Relaxed structures from a DFT study of a vacancy of O at the 180° domain wall on (100) in polar orthorhombic (Pca21) ZrO2

They can include metastable forms and reference structures, such as a clean host or a free molecule. Learned potentials proposed many of the starting structures, and made any amorphous part.

The defect with the wall at one place (O127Zr64, charge +2), relaxed in r2SCAN+rVV10:
191
Lattice="5.0826 5.0604 0 -5.0826 5.0604 0 -0.0706 -0.079 42.0612" pbc="T T T"
Zr 0.04 4.948 0.193
Zr 0.041 10.008 0.194
O -2.845 5.814 0.612
O 2.235 5.815 0.613
O -1.287 3.434 1.272
O -1.287 8.495 1.274
O 1.253 3.613 1.378
O 1.253 8.674 1.377
O -0.506 0.785 1.97
O -0.506 5.845 1.971
Zr -2.47 4.924 2.478
Zr 2.612 4.924 2.478
Zr 0.031 2.576 2.808
Zr 0.03 7.636 2.809
O -3.136 6.672 3.273
O 1.947 6.673 3.273
O -1.213 3.965 3.88
O 3.87 3.965 3.88
O -3.759 3.944 4.021
O 1.324 3.944 4.022
O -0.627 1.592 4.57
O -0.627 6.652 4.57
Zr -2.487 2.58 5.095
Zr -2.487 7.641 5.095
Zr 0.058 4.93 5.427
Zr 0.058 9.991 5.427
O -3.168 5.921 5.939
O 1.915 5.921 5.939
O -1.207 3.556 6.491
O -1.207 8.616 6.491
O 1.336 3.561 6.662
O 1.336 8.621 6.662
O -0.625 0.864 7.205
O -0.625 5.924 7.205
Zr -2.476 4.936 7.72
Zr 2.606 4.936 7.72
Zr 0.065 2.581 8.049
Zr 0.065 7.641 8.049
O -3.162 6.653 8.585
O 1.92 6.653 8.585
O -1.197 3.957 9.121
O 3.886 3.957 9.121
O -3.739 3.961 9.293
O 1.344 3.961 9.293
O -0.615 1.596 9.848
O -0.615 6.657 9.848
Zr -2.469 2.586 10.344
Zr -2.469 7.646 10.344
Zr 0.077 4.939 10.674
Zr 0.077 9.999 10.674
O -3.147 5.926 11.219
O 1.936 5.926 11.219
O -1.19 3.573 11.758
O -1.19 8.633 11.758
O 1.353 3.559 11.915
O 1.352 8.619 11.916
O -0.586 0.86 12.507
O -0.586 5.92 12.507
Zr -2.462 4.944 12.967
Zr 2.621 4.943 12.966
Zr 0.089 2.597 13.297
Zr 0.088 7.657 13.297
O -3.1 6.695 13.829
O 1.983 6.696 13.829
O -1.195 3.946 14.403
O 3.888 3.945 14.402
O -3.739 4.002 14.519
O 1.345 4.003 14.518
O -0.474 1.661 15.195
O -0.474 6.719 15.196
Zr -2.46 2.582 15.579
Zr -2.462 7.643 15.581
Zr -4.98 4.929 15.905
Zr 0.106 4.928 15.907
O -2.804 5.788 16.354
O 2.285 5.789 16.352
O 1.271 3.359 17.09
O -1.273 3.679 17.096
O 1.273 8.421 17.093
O -1.272 8.736 17.095
O 0.253 0.72 17.845
O 0.262 5.785 17.845
Zr -2.67 4.918 18.193
Zr 2.417 4.924 18.197
Zr -0.087 2.579 18.519
Zr -0.081 7.644 18.517
O -2.072 6.706 19.008
O 2.999 6.712 19.02
O -3.886 3.996 19.678
O 1.194 3.99 19.658
O -1.352 3.953 19.782
O 3.735 3.958 19.782
O 0.548 1.639 20.378
O 0.541 6.71 20.381
Zr -2.634 2.594 20.811
Zr 2.457 2.582 20.785
Zr -0.09 4.947 21.125
Zr -0.075 9.998 21.148
O -1.963 5.92 21.712
O 3.136 5.937 21.716
O 1.202 3.58 22.249
O 1.193 8.622 22.32
O -1.354 3.558 22.415
O -1.354 8.604 22.397
O 0.605 0.859 23.005
O 0.604 5.929 22.988
Zr 2.463 4.918 23.402
Zr -2.618 4.957 23.446
Zr -0.017 2.652 23.741
Zr -0.086 7.65 23.778
O -1.925 6.645 24.372
O 3.288 6.568 24.424
O 1.21 4.019 24.891
O 3.707 3.939 24.986
O -1.33 3.962 25.006
O -3.888 3.994 25.052
O 0.634 1.71 25.582
O 0.633 6.689 25.614
Zr -2.581 2.538 25.961
Zr 2.502 2.591 26.102
Zr 4.814 5.147 26.254
Zr -0.067 4.945 26.419
O 3.059 5.902 26.982
O -1.852 5.972 27.024
O 1.155 3.52 27.532
O -1.596 3.502 27.64
O -1.172 8.632 27.638
O 0.639 0.686 28.073
O 0.667 5.951 28.19
Zr 2.47 4.86 28.788
Zr -2.629 4.981 28.786
Zr -0.125 2.513 29.09
Zr -0.207 7.485 29.166
O 3.198 6.542 29.615
O -1.987 6.617 29.665
O 1.177 8.835 29.886
O 1.142 3.893 30.133
O -1.376 3.895 30.28
O 3.68 3.877 30.35
O 0.619 1.476 30.734
O 0.58 6.564 30.857
Zr 2.396 7.61 31.384
Zr 2.389 2.567 31.483
Zr -0.147 4.885 31.769
Zr 4.893 4.942 31.754
O -1.976 5.896 32.225
O 3.087 5.908 32.235
O 1.098 8.618 32.679
O 1.096 3.516 32.788
O -1.445 3.523 32.936
O -1.441 8.615 32.974
O 0.545 0.87 33.439
O 0.545 5.901 33.48
Zr -2.702 4.902 34.045
Zr 2.381 4.913 34.088
Zr -0.17 2.552 34.406
Zr -0.173 7.596 34.386
O -2.017 6.621 34.854
O 3.077 6.623 34.869
O -3.987 3.924 35.373
O 1.098 3.934 35.419
O -1.442 3.931 35.575
O 3.642 3.92 35.592
O 0.528 1.554 36.11
O 0.521 6.624 36.118
Zr 2.377 2.56 36.697
Zr 2.373 7.626 36.691
Zr -0.167 4.914 37.028
Zr 4.912 4.913 37.024
O -2.029 5.893 37.494
O 3.052 5.897 37.492
O 1.102 8.605 38.041
O 1.103 3.538 38.052
O -1.443 3.529 38.193
O -1.443 8.591 38.199
O 0.473 0.819 38.787
O 0.476 5.88 38.789
Zr -2.687 4.912 39.314
Zr 2.397 4.911 39.316
Zr -0.193 2.565 39.642
Zr -0.194 7.625 39.643
O -2.169 6.713 40.092
O 2.915 6.713 40.093
O -3.907 3.868 40.695
O 1.176 3.869 40.698
O -1.365 4.062 40.797
O 3.718 4.061 40.8
O 0.158 1.669 41.456
O 0.154 6.73 41.457
Zr -2.696 2.535 41.93
Zr 2.387 2.535 41.93

The defect with the wall at one place (O127Zr64, charge +2), relaxed in r2SCAN+rVV10:
191
Lattice="5.0826 5.0604 0 -5.0826 5.0604 0 -0.0706 -0.079 42.0612" pbc="T T T"
Zr -4.953 4.945 0.129
Zr 0.128 4.945 0.129
O -2.72 5.808 0.618
O 2.354 5.807 0.616
O -1.206 3.409 1.266
O -1.206 8.468 1.275
O 1.336 3.602 1.372
O 1.337 8.669 1.382
O -0.404 0.754 1.977
O -0.4 5.818 1.98
Zr -2.373 4.901 2.42
Zr 2.707 4.903 2.417
Zr 0.112 2.555 2.742
Zr 0.118 7.621 2.747
O -3.053 6.636 3.289
O 2.039 6.648 3.281
O -1.13 3.925 3.865
O 3.954 3.936 3.883
O 1.408 3.924 4.011
O -3.672 3.914 4.057
O -0.541 1.562 4.583
O -0.552 6.625 4.568
Zr -2.401 2.532 5.045
Zr -2.405 7.608 5.025
Zr 0.131 4.904 5.348
Zr 0.131 9.954 5.393
O 1.975 5.89 5.942
O -3.108 5.919 5.983
O -1.134 3.545 6.465
O -1.13 8.573 6.505
O 1.413 3.51 6.646
O 1.41 8.614 6.755
O -0.592 0.828 7.211
O -0.571 5.899 7.2
Zr -2.381 4.938 7.678
Zr 2.658 4.879 7.664
Zr 0.118 2.563 7.953
Zr 0.111 7.605 8.053
O 1.934 6.561 8.572
O -3.191 6.533 8.697
O -1.174 3.874 9.086
O 3.883 3.893 9.157
O 1.365 3.889 9.301
O -3.753 3.768 9.552
O -0.585 1.554 9.77
O -0.691 6.538 9.816
Zr -2.368 2.418 10.27
Zr -2.451 7.57 10.343
Zr 0.035 4.855 10.645
Zr -5.027 4.977 10.65
O 1.837 5.947 11.243
O -3.215 5.745 11.366
O -1.409 3.57 11.799
O -0.98 8.558 11.794
O 1.35 3.516 11.904
O -0.732 0.908 12.406
O -0.553 5.901 12.445
Zr 2.57 4.942 13.015
Zr -2.302 5.152 13.188
Zr -0.002 2.586 13.332
Zr 0.002 7.597 13.472
O 1.862 6.681 13.824
O -3.232 6.762 13.859
O -1.205 3.932 14.45
O -3.773 3.986 14.393
O 3.832 3.955 14.426
O 1.292 4.014 14.549
O -0.81 6.551 14.988
O -0.672 1.575 15.053
Zr -2.497 2.585 15.66
Zr 2.515 2.649 15.695
Zr 0.032 4.915 16.032
Zr 0.032 10.016 15.986
O -3.207 5.929 16.441
O 1.874 5.939 16.456
O -1.228 3.54 17.039
O -1.228 8.614 17.017
O 1.309 8.628 17.132
O 1.3 3.586 17.2
O -0.654 0.873 17.693
O -0.671 5.953 17.686
Zr -2.512 4.939 18.292
Zr 2.588 4.949 18.313
Zr 0.039 7.649 18.625
Zr 0.033 2.576 18.651
O -3.189 6.659 19.089
O 1.896 6.668 19.087
O -1.224 3.978 19.65
O 3.863 3.972 19.648
O -3.767 3.959 19.802
O 1.32 3.952 19.823
O -0.657 1.585 20.341
O -0.641 6.653 20.333
Zr -2.5 2.597 20.933
Zr 2.592 2.588 20.932
Zr -5.03 4.943 21.264
Zr 0.053 4.947 21.26
O -3.176 5.926 21.726
O 1.908 5.93 21.727
O -1.208 3.557 22.28
O -1.207 8.618 22.28
O 1.33 8.631 22.449
O 1.331 3.571 22.454
O -0.627 0.871 22.987
O -0.631 5.935 22.985
Zr -2.48 4.934 23.559
Zr 2.602 4.934 23.558
Zr 0.07 2.58 23.888
Zr 0.069 7.639 23.89
O -3.152 6.661 24.362
O 1.929 6.661 24.362
O -1.196 3.96 24.916
O 3.886 3.959 24.916
O -3.739 3.956 25.078
O 1.344 3.956 25.08
O -0.594 1.6 25.647
O -0.594 6.66 25.647
Zr -2.466 2.585 26.182
Zr -2.467 7.645 26.183
Zr -4.996 4.934 26.512
Zr 0.087 4.933 26.513
O -3.1 5.886 26.976
O 1.982 5.887 26.976
O -1.197 3.575 27.556
O -1.197 8.635 27.556
O 1.342 3.53 27.684
O 1.342 8.59 27.683
O -0.475 0.809 28.341
O -0.475 5.869 28.341
Zr -2.464 4.939 28.796
Zr 2.619 4.939 28.797
Zr 0.115 2.595 29.119
Zr 0.115 7.656 29.119
O -2.811 6.796 29.503
O 2.272 6.796 29.503
O -1.275 3.838 30.248
O 3.807 3.838 30.248
O -3.817 4.16 30.253
O 1.266 4.16 30.254
O 0.254 1.731 30.997
O 0.254 6.792 30.997
Zr -2.66 2.588 31.407
Zr 2.422 2.588 31.407
Zr -0.088 4.935 31.73
Zr -0.088 9.995 31.73
O -2.079 5.857 32.154
O 3.004 5.857 32.154
O 1.189 3.515 32.822
O 1.189 8.576 32.822
O -1.354 3.565 32.939
O -1.354 8.626 32.939
O 0.546 0.813 33.525
O 0.547 5.874 33.525
Zr -2.638 4.915 34.012
Zr 2.445 4.915 34.012
Zr -0.089 2.57 34.343
Zr -0.089 7.631 34.343
O -1.967 6.651 34.841
O 3.116 6.651 34.841
O -3.898 3.942 35.425
O 1.184 3.942 35.425
O -1.358 3.943 35.575
O 3.724 3.943 35.575
O 0.586 1.585 36.143
O 0.586 6.645 36.143
Zr -2.626 2.562 36.631
Zr 2.457 2.562 36.631
Zr -0.077 4.911 36.967
Zr -0.077 9.972 36.967
O -1.948 5.895 37.494
O 3.134 5.895 37.495
O 1.194 3.543 38.054
O 1.194 8.603 38.055
O -1.352 3.521 38.187
O -1.352 8.582 38.188
O 0.566 0.81 38.803
O 0.566 5.871 38.804
Zr -2.597 4.908 39.249
Zr 2.485 4.907 39.25
Zr -0.095 2.563 39.581
Zr -0.096 7.623 39.581
O -2.06 6.697 40.099
O 3.024 6.696 40.101
O -3.819 3.869 40.695
O 1.263 3.869 40.693
O -1.281 4.046 40.795
O 3.801 4.046 40.798
O 0.285 1.665 41.458
O 0.281 6.729 41.459
Zr -2.611 2.528 41.865
Zr 2.474 2.528 41.867

The defect with the wall at one place (O127Zr64, charge +2), relaxed in r2SCAN+rVV10:
191
Lattice="5.0826 5.0604 0 -5.0826 5.0604 0 -0.0706 -0.079 42.0612" pbc="T T T"
Zr 0.061 4.958 0.173
Zr 0.062 10.018 0.173
O -2.809 5.823 0.615
O 2.273 5.823 0.615
O -1.267 3.439 1.275
O -1.267 8.499 1.275
O 1.274 3.624 1.378
O 1.274 8.684 1.378
O -0.476 0.788 1.976
O -0.476 5.848 1.976
Zr -2.446 4.931 2.458
Zr 2.637 4.931 2.458
Zr 0.052 2.584 2.787
Zr 0.052 7.645 2.787
O -3.112 6.679 3.277
O 1.971 6.679 3.277
O -1.192 3.97 3.879
O 3.891 3.97 3.879
O -3.738 3.954 4.021
O 1.345 3.954 4.021
O -0.604 1.601 4.575
O -0.605 6.661 4.575
Zr -2.467 2.585 5.073
Zr -2.467 7.646 5.073
Zr 0.076 4.936 5.405
Zr 0.077 9.996 5.405
O -3.149 5.929 5.945
O 1.933 5.929 5.945
O -1.189 3.566 6.49
O -1.189 8.626 6.491
O 1.354 3.564 6.66
O 1.354 8.624 6.661
O -0.607 0.869 7.21
O -0.607 5.929 7.21
Zr -2.459 4.945 7.699
Zr 2.623 4.944 7.698
Zr 0.08 2.59 8.027
Zr 0.08 7.65 8.028
O -3.148 6.658 8.591
O 1.935 6.658 8.59
O -1.183 3.96 9.12
O 3.9 3.961 9.121
O -3.724 3.971 9.293
O 1.359 3.972 9.291
O -0.601 1.604 9.854
O -0.6 6.665 9.854
Zr -2.455 2.589 10.322
Zr -2.455 7.652 10.324
Zr -4.994 4.945 10.653
Zr 0.089 4.944 10.652
O -3.134 5.935 11.226
O 1.944 5.936 11.226
O -1.178 3.582 11.757
O -1.178 8.643 11.758
O 1.362 3.559 11.915
O 1.366 8.627 11.918
O -0.575 0.867 12.514
O -0.58 5.927 12.513
Zr -2.45 4.948 12.945
Zr 2.631 4.953 12.95
Zr 0.094 2.606 13.278
Zr 0.101 7.667 13.275
O -3.105 6.689 13.839
O 1.997 6.703 13.834
O -1.19 3.942 14.4
O 3.901 3.956 14.402
O -3.727 4.002 14.543
O 1.35 4.011 14.514
O -0.475 1.654 15.224
O -0.468 6.736 15.182
Zr -2.444 7.646 15.543
Zr -2.459 2.583 15.581
Zr -4.955 4.937 15.908
Zr 0.083 4.942 15.877
O -2.761 5.791 16.365
O 2.236 5.808 16.367
O 1.288 3.37 17.068
O -1.269 3.668 17.08
O -1.264 8.75 17.08
O 1.284 8.417 17.17
O 0.185 5.788 17.839
O 0.314 0.709 17.887
Zr -2.658 4.937 18.209
Zr 2.403 4.882 18.159
Zr -0.043 2.618 18.478
Zr -0.112 7.636 18.524
O -2.127 6.723 19.037
O 3.081 6.663 18.998
O 3.706 3.931 19.73
O -1.337 3.953 19.728
O 1.198 4.038 19.654
O -3.873 4.035 19.867
O 0.482 1.766 20.375
O 0.57 6.721 20.367
Zr -2.589 2.519 20.678
Zr 2.459 2.603 20.839
Zr 4.845 5.103 21.025
Zr -0.091 4.937 21.151
O 3.027 5.869 21.663
O -1.9 5.961 21.719
O 1.147 3.521 22.28
O -1.585 3.505 22.369
O -1.19 8.622 22.383
O 0.631 0.678 22.834
O 0.639 5.946 22.925
Zr 2.46 4.864 23.515
Zr -2.62 4.976 23.515
Zr -0.125 2.517 23.823
Zr -0.205 7.491 23.909
O 3.186 6.55 24.329
O -1.988 6.617 24.392
O 1.182 8.843 24.626
O 1.144 3.9 24.87
O -1.373 3.896 25.013
O 3.68 3.881 25.084
O 0.611 1.488 25.476
O 0.582 6.568 25.593
Zr 2.403 7.61 26.118
Zr 2.391 2.568 26.215
Zr -0.141 4.885 26.503
Zr 4.901 4.941 26.485
O -1.97 5.898 26.956
O 3.096 5.91 26.964
O 1.106 8.616 27.413
O 1.103 3.516 27.522
O -1.438 3.526 27.672
O -1.434 8.617 27.709
O 0.557 0.869 28.169
O 0.558 5.902 28.208
Zr -2.695 4.904 28.779
Zr 2.389 4.913 28.822
Zr -0.158 2.551 29.137
Zr -0.161 7.596 29.116
O -1.999 6.616 29.589
O 3.094 6.619 29.604
O -3.977 3.924 30.104
O 1.108 3.934 30.149
O -1.433 3.924 30.317
O 3.652 3.914 30.332
O 0.553 1.547 30.828
O 0.546 6.617 30.836
Zr 2.39 2.557 31.433
Zr 2.385 7.622 31.427
Zr -0.155 4.916 31.757
Zr 4.924 4.915 31.752
O -1.996 5.904 32.233
O 3.085 5.908 32.23
O 1.111 3.534 32.778
O 1.11 8.601 32.767
O -1.429 3.545 32.956
O -1.429 8.607 32.961
O 0.544 0.853 33.475
O 0.546 5.914 33.477
Zr -2.691 4.916 34.054
Zr 2.393 4.916 34.056
Zr -0.152 2.559 34.383
Zr -0.153 7.618 34.383
O -2 6.633 34.867
O 3.082 6.634 34.868
O -3.967 3.938 35.41
O 1.116 3.94 35.414
O -1.423 3.938 35.586
O 3.66 3.937 35.588
O 0.541 1.571 36.126
O 0.54 6.633 36.127
Zr -2.688 2.569 36.677
Zr 2.394 2.569 36.678
Zr -0.146 4.919 37.01
Zr 4.936 4.92 37.01
O -2.007 5.903 37.501
O 3.076 5.904 37.501
O 1.125 3.55 38.054
O 1.125 8.611 38.053
O -1.421 3.535 38.198
O -1.421 8.596 38.199
O 0.499 0.826 38.797
O 0.5 5.886 38.797
Zr -2.664 4.92 39.296
Zr 2.419 4.92 39.297
Zr -0.168 2.573 39.625
Zr -0.168 7.633 39.625
O -2.138 6.717 40.099
O 2.945 6.717 40.099
O -3.886 3.879 40.698
O 1.197 3.879 40.699
O -1.345 4.066 40.802
O 3.738 4.066 40.802
O 0.194 1.679 41.461
O 0.193 6.74 41.461
Zr -2.674 2.545 41.91
Zr 2.408 2.545 41.91

The defect with the wall at one place (O127Zr64, charge +2), relaxed in r2SCAN+rVV10:
191
Lattice="5.0826 5.0604 0 -5.0826 5.0604 0 -0.0706 -0.079 42.0612" pbc="T T T"
Zr 0.06 4.961 0.178
Zr 0.06 10.022 0.178
O -2.813 5.827 0.617
O 2.269 5.827 0.618
O -1.269 3.443 1.277
O -1.269 8.503 1.277
O 1.272 3.627 1.38
O 1.272 8.688 1.38
O -0.479 0.792 1.978
O -0.479 5.852 1.978
Zr -2.448 4.935 2.462
Zr 2.634 4.935 2.462
Zr 0.05 2.588 2.79
Zr 0.05 7.648 2.791
O -3.114 6.683 3.279
O 1.968 6.683 3.279
O -1.193 3.974 3.88
O 3.889 3.974 3.88
O -3.739 3.957 4.023
O 1.343 3.957 4.023
O -0.607 1.605 4.575
O -0.607 6.666 4.575
Zr -2.468 2.59 5.076
Zr -2.468 7.651 5.075
Zr 0.075 4.94 5.407
Zr 0.075 10.001 5.407
O -3.152 5.935 5.946
O 1.93 5.935 5.946
O -1.19 3.57 6.49
O -1.19 8.63 6.49
O 1.354 3.57 6.661
O 1.354 8.631 6.662
O -0.61 0.875 7.207
O -0.61 5.935 7.207
Zr -2.46 4.95 7.7
Zr 2.623 4.95 7.7
Zr 0.079 2.594 8.027
Zr 0.079 7.654 8.027
O -3.153 6.66 8.592
O 1.931 6.66 8.591
O -1.182 3.966 9.117
O 3.901 3.966 9.117
O -3.722 3.973 9.296
O 1.36 3.975 9.293
O -0.609 1.607 9.843
O -0.608 6.667 9.843
Zr -2.454 2.595 10.323
Zr -2.455 7.657 10.323
Zr 0.087 4.952 10.649
Zr -4.996 4.951 10.651
O -3.147 5.95 11.23
O 1.932 5.951 11.23
O -1.177 3.59 11.749
O -1.176 8.649 11.75
O 1.366 3.571 11.922
O 1.367 8.638 11.93
O -0.598 0.885 12.484
O -0.599 5.948 12.486
Zr -2.45 4.962 12.947
Zr 2.633 4.961 12.947
Zr 0.089 2.607 13.272
Zr 0.097 7.667 13.277
O -3.147 6.666 13.868
O 1.957 6.68 13.862
O -1.175 3.968 14.383
O 3.915 3.974 14.383
O 1.361 3.997 14.538
O -3.705 3.985 14.57
O -0.578 6.682 15.135
O -0.586 1.632 15.15
Zr -2.443 2.604 15.579
Zr -2.442 7.668 15.562
Zr -4.968 4.965 15.911
Zr 0.089 4.951 15.888
O 1.941 5.924 16.465
O -3.084 5.956 16.503
O -1.183 3.637 17.022
O -1.163 8.657 17.013
O 1.367 3.542 17.134
O 1.375 8.664 17.209
O -0.465 0.811 17.819
O -0.555 5.958 17.869
Zr 2.652 4.915 18.14
Zr -2.484 5.015 18.256
Zr 0.051 2.668 18.493
Zr 0.201 7.653 18.543
O 2.324 6.832 18.855
O -3.087 6.732 19.193
O -1.252 3.999 19.666
O 1.295 4.147 19.704
O -1.243 8.822 19.659
O -3.761 4.13 19.979
O -0.407 1.816 20.394
O 0.441 6.824 20.53
Zr -2.477 2.462 20.701
Zr 2.53 2.672 20.879
Zr 4.873 5.04 21.067
Zr -0.019 4.971 21.156
O 2.83 5.677 21.614
O -1.91 5.977 21.683
O 1.187 3.424 22.278
O -1.534 3.524 22.386
O -1.128 8.639 22.404
O 0.658 0.719 22.777
O 0.563 5.819 23.028
Zr 2.458 4.851 23.538
Zr -2.589 4.982 23.484
Zr -0.107 2.532 23.822
Zr -0.187 7.465 23.916
O 3.193 6.547 24.293
O -1.991 6.624 24.387
O -3.874 3.771 24.567
O 1.159 3.884 24.891
O -1.361 3.897 25.019
O 3.703 3.864 25.093
O 0.616 1.473 25.466
O 0.597 6.577 25.612
Zr 2.413 7.62 26.11
Zr 2.401 2.561 26.221
Zr -0.131 4.882 26.509
Zr 4.901 4.948 26.489
O -1.958 5.895 26.959
O 3.098 5.914 26.955
O 1.117 8.624 27.399
O 1.11 3.512 27.528
O -1.43 3.525 27.674
O -1.429 8.62 27.715
O 0.563 0.872 28.171
O 0.562 5.899 28.216
Zr -2.69 4.902 28.78
Zr 2.393 4.913 28.827
Zr -0.153 2.552 29.142
Zr -0.16 7.593 29.119
O -1.996 6.615 29.591
O 3.099 6.618 29.604
O -3.975 3.922 30.101
O 1.112 3.935 30.154
O -1.43 3.924 30.319
O 3.655 3.912 30.337
O 0.556 1.547 30.832
O 0.547 6.618 30.84
Zr 2.392 2.558 31.438
Zr 2.387 7.623 31.43
Zr -0.153 4.917 31.762
Zr 4.925 4.917 31.756
O -1.995 5.905 32.235
O 3.085 5.908 32.232
O 1.112 3.534 32.782
O 1.111 8.602 32.768
O -1.429 3.546 32.958
O -1.428 8.609 32.965
O 0.543 0.854 33.478
O 0.546 5.915 33.481
Zr -2.691 4.917 34.059
Zr 2.393 4.917 34.062
Zr -0.153 2.559 34.387
Zr -0.154 7.619 34.387
O -2.002 6.635 34.87
O 3.081 6.635 34.87
O -3.968 3.94 35.412
O 1.115 3.942 35.417
O -1.424 3.939 35.589
O 3.659 3.938 35.592
O 0.539 1.573 36.13
O 0.538 6.635 36.131
Zr -2.69 2.571 36.682
Zr 2.393 2.571 36.684
Zr -0.148 4.921 37.015
Zr 4.935 4.922 37.015
O -2.009 5.905 37.504
O 3.073 5.905 37.503
O 1.123 3.552 38.058
O 1.123 8.613 38.056
O -1.423 3.538 38.201
O -1.423 8.599 38.202
O 0.496 0.828 38.8
O 0.497 5.888 38.8
Zr -2.666 4.922 39.301
Zr 2.417 4.922 39.302
Zr -0.17 2.575 39.63
Zr -0.17 7.636 39.629
O -2.141 6.72 40.102
O 2.942 6.72 40.102
O -3.888 3.882 40.701
O 1.195 3.882 40.702
O -1.347 4.069 40.804
O 3.736 4.069 40.805
O 0.19 1.683 41.464
O 0.189 6.743 41.464
Zr -2.676 2.548 41.915
Zr 2.407 2.548 41.915

The defect with the wall at one place (O127Zr64, charge +2), relaxed in r2SCAN+rVV10:
191
Lattice="5.0826 5.0604 0 -5.0826 5.0604 0 -0.0706 -0.079 42.0612" pbc="T T T"
Zr 0.08 4.968 0.175
Zr 0.08 10.028 0.175
O -2.8 5.827 0.614
O 2.282 5.827 0.614
O -1.252 3.439 1.272
O -1.252 8.5 1.272
O 1.288 3.627 1.377
O 1.288 8.687 1.377
O -0.467 0.787 1.972
O -0.467 5.848 1.973
Zr -2.431 4.926 2.458
Zr 2.652 4.926 2.458
Zr 0.066 2.581 2.785
Zr 0.066 7.642 2.785
O -3.1 6.672 3.271
O 1.982 6.672 3.271
O -1.178 3.96 3.874
O 3.905 3.96 3.874
O -3.722 3.943 4.016
O 1.361 3.943 4.015
O -0.59 1.588 4.566
O -0.59 6.649 4.566
Zr -2.453 2.568 5.068
Zr -2.453 7.629 5.068
Zr 0.09 4.922 5.399
Zr 0.091 9.982 5.4
O -3.135 5.911 5.936
O 1.948 5.911 5.936
O -1.172 3.543 6.479
O -1.172 8.603 6.48
O 1.37 3.543 6.65
O 1.37 8.604 6.652
O -0.596 0.845 7.196
O -0.596 5.905 7.196
Zr -2.443 4.916 7.691
Zr 2.64 4.915 7.691
Zr 0.096 2.562 8.016
Zr 0.096 7.622 8.017
O -3.141 6.622 8.581
O 1.943 6.622 8.58
O -1.167 3.926 9.104
O 3.916 3.927 9.106
O -3.705 3.932 9.286
O 1.377 3.934 9.283
O -0.595 1.563 9.827
O -0.594 6.624 9.827
Zr -2.439 2.548 10.312
Zr -2.44 7.609 10.313
Zr 0.1 4.908 10.636
Zr 0.101 9.969 10.638
O -3.136 5.903 11.22
O 1.944 5.905 11.219
O -1.16 3.537 11.731
O -1.159 8.596 11.736
O 1.382 3.522 11.913
O 1.383 8.589 11.924
O -0.595 0.833 12.46
O -0.593 5.896 12.462
Zr -2.432 4.902 12.938
Zr 2.647 4.903 12.934
Zr 0.102 2.545 13.256
Zr 0.108 7.61 13.261
O -3.144 6.595 13.859
O 1.947 6.604 13.854
O -1.159 3.9 14.358
O 3.926 3.909 14.372
O 1.384 3.921 14.537
O -3.695 3.91 14.581
O -0.59 1.542 15.099
O -0.599 6.605 15.086
Zr -2.432 7.593 15.547
Zr -2.43 2.521 15.572
Zr 0.103 4.899 15.865
Zr 0.107 9.949 15.905
O -3.142 5.905 16.51
O 1.936 5.885 16.478
O -1.155 3.54 16.979
O -1.152 8.569 17.011
O 1.392 3.498 17.153
O 1.385 8.593 17.271
O -0.617 0.823 17.727
O -0.604 5.889 17.73
Zr -2.413 4.918 18.201
Zr 2.64 4.859 18.173
Zr 0.108 2.553 18.46
Zr 0.083 7.589 18.569
O 1.908 6.543 19.09
O -3.191 6.541 19.183
O -1.18 3.862 19.605
O 3.881 3.884 19.658
O 1.361 3.901 19.798
O -3.751 3.778 20.041
O -0.583 1.554 20.291
O -0.649 6.553 20.395
Zr -2.389 2.403 20.742
Zr -2.487 7.573 20.859
Zr -5.036 4.968 21.147
Zr 0.054 4.831 21.17
O -3.124 5.751 21.801
O 1.95 5.888 21.78
O -1.466 3.541 22.297
O -1.115 8.586 22.292
O 1.253 3.373 22.392
O -0.428 0.781 22.944
O -0.34 5.702 23.059
Zr 2.617 4.899 23.528
Zr -2.385 5.037 23.571
Zr -0.139 2.591 23.844
Zr -0.204 7.528 23.97
O 2.82 6.702 24.35
O -2.184 6.863 24.331
O -3.841 3.924 24.478
O 1.24 4.093 24.952
O -1.315 3.898 25.075
O 3.798 3.945 25.096
O 0.524 1.618 25.526
O 0.46 6.717 25.67
Zr -2.689 2.603 26.148
Zr 2.407 2.666 26.229
Zr -0.103 4.934 26.538
Zr 4.925 5.042 26.534
O -2.004 5.943 26.917
O 3.087 5.967 26.98
O 1.118 8.7 27.425
O 1.122 3.567 27.577
O -1.415 3.601 27.699
O -1.417 8.691 27.723
O 0.56 0.933 28.219
O 0.572 5.966 28.232
Zr -2.677 4.971 28.79
Zr 2.405 4.97 28.855
Zr -0.145 7.664 29.135
Zr -0.145 2.626 29.17
O -1.986 6.685 29.591
O 3.103 6.685 29.619
O -3.958 3.986 30.118
O 1.125 4.003 30.185
O -1.419 3.989 30.336
O 3.669 3.973 30.348
O 0.566 1.612 30.857
O 0.551 6.681 30.854
Zr -2.682 2.616 31.445
Zr 2.408 2.61 31.455
Zr -0.137 4.972 31.779
Zr 4.943 4.972 31.77
O -1.985 5.954 32.245
O 3.096 5.957 32.242
O 1.128 3.58 32.8
O 1.125 8.65 32.782
O -1.412 3.594 32.968
O -1.411 8.656 32.972
O 0.557 0.897 33.493
O 0.563 5.961 33.492
Zr -2.676 4.957 34.071
Zr 2.41 4.957 34.073
Zr -0.136 2.603 34.398
Zr -0.138 7.663 34.398
O -1.985 6.676 34.875
O 3.097 6.676 34.876
O -3.951 3.977 35.423
O 1.133 3.98 35.428
O -1.408 3.976 35.595
O 3.675 3.975 35.597
O 0.555 1.608 36.136
O 0.552 6.669 36.136
Zr -2.671 2.599 36.688
Zr 2.411 2.6 36.69
Zr -0.129 4.952 37.021
Zr 4.954 4.953 37.021
O -1.993 5.931 37.506
O 3.09 5.93 37.506
O 1.14 3.575 38.062
O 1.14 8.636 38.06
O -1.404 3.561 38.202
O -1.404 8.622 38.203
O 0.516 0.848 38.803
O 0.517 5.909 38.803
Zr -2.648 4.938 39.304
Zr 2.435 4.938 39.305
Zr -0.153 2.594 39.631
Zr -0.153 7.654 39.631
O -2.12 6.735 40.101
O 2.962 6.735 40.101
O -3.869 3.891 40.7
O 1.214 3.891 40.701
O -1.328 4.083 40.803
O 3.754 4.082 40.804
O 0.21 1.691 41.461
O 0.21 6.752 41.461
Zr -2.661 2.55 41.914
Zr 2.422 2.55 41.914
